Relaxed structures: I-42d SiO2(110) on R-3m Sb2Te2Se(0001)

3 cells of SiO2(110) on 5 of Sb2Te2Se(0001), with [001] along [10-10]; the film is strained by +1.3% and −0.3% in the plane and −0.2% along its normal. The learned potential PET-MAD placed the film on the substrate, for up to three pairs of terminations. DFT then relaxed up to 6 Å on each side of the interface, with the rest of the substrate held and the rest of the film rigid, and the same atoms of each slab alone.

The strained slab of I-42d SiO2(110) alone (66 O and 33 Si atoms), relaxed in r2SCAN+rVV10:
99
Lattice="0 7.273 0 -10.4977 -3.6365 0 0 0 33.6" pbc="T T F"
O -8.21 -0.186 7.167
Si -7.624 -0.316 8.558
O -2.836 4.791 8.757
O -6.331 0.816 8.855
O -3.727 1.604 9.048
O -6.945 -1.737 9.075
Si -5.28 1.904 9.1
O -0.074 5.324 9.139
Si -1.636 5.655 9.082
O -5.585 3.371 9.522
O -1.773 -0.098 9.619
O -8.559 0.038 9.891
Si -2.969 0.776 10.241
Si -6.576 4.502 10.201
Si -9.863 0.818 10.327
O -0.582 3.526 10.849
O -7.774 3.623 10.838
O -4.176 -0.091 10.863
O -2.404 1.747 11.38
O -5.814 5.194 11.451
O -9.483 1.792 11.569
Si -4.696 -1.084 12.021
Si -1.18 2.601 12.005
Si -8.208 2.65 12.05
O -10.491 -1.995 12.519
O -6.968 1.705 12.522
O -3.429 5.339 12.534
O -5.273 -0.191 13.238
O -1.753 3.463 13.245
O -8.69 3.518 13.322
Si -9.969 -2.876 13.755
Si -6.469 0.761 13.755
Si -2.97 4.397 13.755
O -7.708 -0.148 14.248
O -0.71 -0.148 14.248
O -4.209 3.489 14.248
O -9.462 -1.962 14.985
O -5.963 1.674 14.985
O -2.463 5.311 14.985
Si -8.22 -1.057 15.478
Si -4.721 2.579 15.478
Si -1.222 6.216 15.478
O -6.982 -1.964 15.975
O -10.481 1.673 15.975
O -3.482 1.673 15.975
O -8.727 -0.141 16.706
O -1.728 -0.141 16.706
O -5.228 3.495 16.706
Si -9.969 0.761 17.203
Si -2.97 0.761 17.203
Si -6.469 4.397 17.203
O -4.209 -0.148 17.696
O -7.708 3.489 17.696
O -0.71 3.489 17.696
O -5.963 -1.962 18.433
O -9.462 1.674 18.433
O -2.463 1.674 18.433
Si -4.721 -1.057 18.926
Si -8.22 2.579 18.926
Si -1.222 2.579 18.926
O -10.481 -1.964 19.422
O -6.982 1.673 19.422
O -3.482 5.309 19.422
O -5.228 -0.141 20.154
O -8.727 3.495 20.154
O -1.728 3.495 20.154
Si -9.969 -2.876 20.651
Si -6.469 0.761 20.651
Si -2.97 4.397 20.651
O -7.708 -0.148 21.143
O -0.71 -0.148 21.143
O -4.209 3.489 21.143
O -9.466 -1.961 21.885
O -5.966 1.675 21.885
O -2.467 5.312 21.885
Si -8.231 -1.046 22.377
Si -4.732 2.59 22.377
Si -1.232 6.227 22.377
O -7.003 -1.941 22.916
O -3.504 1.696 22.916
O -0.005 5.332 22.916
O -8.742 -0.115 23.59
O -1.744 -0.115 23.59
O -5.243 3.522 23.59
Si -9.959 0.794 24.134
Si -2.961 0.794 24.134
Si -6.46 4.431 24.134
O -4.191 -0.109 24.67
O -7.69 3.528 24.67
O -0.692 3.528 24.67
O -5.859 -1.94 25.334
O -9.358 1.697 25.334
O -2.36 1.697 25.334
Si -4.379 -1.392 25.626
Si -7.878 2.244 25.626
Si -0.879 2.244 25.626
O -10.303 -2.002 26.495
O -6.803 1.634 26.495
O -3.304 5.27 26.495
